Relaxed structures: MnRhCoGe

A uniaxial stress strained MnRhCoGe along [111]. Positive strain is tensile. The atoms and the rest of the lattice relaxed, so that the only stress is the imposed one.

MnRhCoGe (F-43m), spin-polarized, relaxed in LDA (our DFT code):
{"group": "F-43m", "cell": {"a": 5.792}, "sites": [["Co", "4d", 0.25, 0.25, 0.75], ["Ge", "4b", 0, 0, 0.5], ["Mn", "4a", 0, 0, 0], ["Rh", "4c", 0.25, 0.25, 0.25]]}

MnRhCoGe (F-43m), -2% uniaxial strain along [111], spin-polarized, relaxed in PBEsol (VASP):
{"group": "R3m", "cell": {"a": 4.159, "c": 9.927}, "sites": [["Co", "3a", 0, 0, 0.7493], ["Ge", "3a", 0, 0, 0.5013], ["Mn", "3a", 0, 0, 0.9989], ["Rh", "3a", 0, 0, 0.2505]]}

MnRhCoGe (F-43m), -2% uniaxial strain along [111], spin-polarized, relaxed in LDA (our DFT code):
{"group": "R3m", "cell": {"a": 4.12, "c": 9.831}, "sites": [["Co", "3a", 0, 0, 0.7493], ["Ge", "3a", 0, 0, 0.5014], ["Mn", "3a", 0, 0, 0.9988], ["Rh", "3a", 0, 0, 0.2505]]}

MnRhCoGe (F-43m), -2% uniaxial strain along [111], spin-polarized, relaxed in r2SCAN (our DFT code):
{"group": "R3m", "cell": {"a": 4.19, "c": 10.004}, "sites": [["Co", "3a", 0, 0, 0.7492], ["Ge", "3a", 0, 0, 0.5011], ["Mn", "3a", 0, 0, 0.9991], ["Rh", "3a", 0, 0, 0.2506]]}

MnRhCoGe (F-43m), -1% uniaxial strain along [111], spin-polarized, relaxed in PBEsol (VASP):
{"group": "R3m", "cell": {"a": 4.147, "c": 10.028}, "sites": [["Co", "3a", 0, 0, 0.7496], ["Ge", "3a", 0, 0, 0.5007], ["Mn", "3a", 0, 0, 0.9994], ["Rh", "3a", 0, 0, 0.2503]]}

MnRhCoGe (F-43m), -1% uniaxial strain along [111], spin-polarized, relaxed in LDA (our DFT code):
{"group": "R3m", "cell": {"a": 4.108, "c": 9.931}, "sites": [["Co", "3a", 0, 0, 0.2504], ["Ge", "3a", 0, 0, 0.4993], ["Mn", "3a", 0, 0, 0.0006], ["Rh", "3a", 0, 0, 0.7498]]}

MnRhCoGe (F-43m), -1% uniaxial strain along [111], spin-polarized, relaxed in r2SCAN (our DFT code):
{"group": "R3m", "cell": {"a": 4.179, "c": 10.106}, "sites": [["Co", "3a", 0, 0, 0.7496], ["Ge", "3a", 0, 0, 0.5006], ["Mn", "3a", 0, 0, 0.9996], ["Rh", "3a", 0, 0, 0.2503]]}

MnRhCoGe (F-43m), +1% uniaxial strain along [111], spin-polarized, relaxed in PBEsol (VASP):
{"group": "R3m", "cell": {"a": 4.124, "c": 10.231}, "sites": [["Co", "3a", 0, 0, 0.7504], ["Ge", "3a", 0, 0, 0.4993], ["Mn", "3a", 0, 0, 0.0006], ["Rh", "3a", 0, 0, 0.2497]]}

MnRhCoGe (F-43m), +1% uniaxial strain along [111], spin-polarized, relaxed in LDA (our DFT code):
{"group": "R3m", "cell": {"a": 4.083, "c": 10.132}, "sites": [["Co", "3a", 0, 0, 0.7504], ["Ge", "3a", 0, 0, 0.4992], ["Mn", "3a", 0, 0, 0.0006], ["Rh", "3a", 0, 0, 0.2498]]}

MnRhCoGe (F-43m), +1% uniaxial strain along [111], spin-polarized, relaxed in r2SCAN (our DFT code):
{"group": "R3m", "cell": {"a": 4.157, "c": 10.31}, "sites": [["Co", "3a", 0, 0, 0.2495], ["Ge", "3a", 0, 0, 0.5006], ["Mn", "3a", 0, 0, 0.9996], ["Rh", "3a", 0, 0, 0.7503]]}

MnRhCoGe (F-43m), +2% uniaxial strain along [111], spin-polarized, relaxed in PBEsol (VASP):
{"group": "R3m", "cell": {"a": 4.112, "c": 10.332}, "sites": [["Co", "3a", 0, 0, 0.7509], ["Ge", "3a", 0, 0, 0.4985], ["Mn", "3a", 0, 0, 0.0012], ["Rh", "3a", 0, 0, 0.2495]]}

MnRhCoGe (F-43m), +2% uniaxial strain along [111], spin-polarized, relaxed in LDA (our DFT code):
{"group": "R3m", "cell": {"a": 4.071, "c": 10.232}, "sites": [["Co", "3a", 0, 0, 0.2491], ["Ge", "3a", 0, 0, 0.5017], ["Mn", "3a", 0, 0, 0.9987], ["Rh", "3a", 0, 0, 0.7505]]}

MnRhCoGe (F-43m), +2% uniaxial strain along [111], spin-polarized, relaxed in r2SCAN (our DFT code):
{"group": "R3m", "cell": {"a": 4.146, "c": 10.412}, "sites": [["Co", "3a", 0, 0, 0.249], ["Ge", "3a", 0, 0, 0.5012], ["Mn", "3a", 0, 0, 0.9991], ["Rh", "3a", 0, 0, 0.7506]]}

MnRhCoGe (F-43m), +2% uniaxial strain along [111], other dimensions held, spin-polarized, relaxed in PBEsol (VASP):
{"group": "R3m", "cell": {"a": 4.135, "c": 10.332}, "sites": [["Co", "3a", 0, 0, 0.7507], ["Ge", "3a", 0, 0, 0.4988], ["Mn", "3a", 0, 0, 0.0009], ["Rh", "3a", 0, 0, 0.2496]]}

MnRhCoGe (F-43m), +2% uniaxial strain along [111], other dimensions held, spin-polarized, relaxed in LDA (our DFT code):
{"group": "R3m", "cell": {"a": 4.095, "c": 10.232}, "sites": [["Co", "3a", 0, 0, 0.7507], ["Ge", "3a", 0, 0, 0.4987], ["Mn", "3a", 0, 0, 0.001], ["Rh", "3a", 0, 0, 0.2496]]}

MnRhCoGe (F-43m), +2% uniaxial strain along [111], other dimensions held, spin-polarized, relaxed in r2SCAN (our DFT code):
{"group": "R3m", "cell": {"a": 4.167, "c": 10.412}, "sites": [["Co", "3a", 0, 0, 0.7508], ["Ge", "3a", 0, 0, 0.499], ["Mn", "3a", 0, 0, 0.0007], ["Rh", "3a", 0, 0, 0.2495]]}
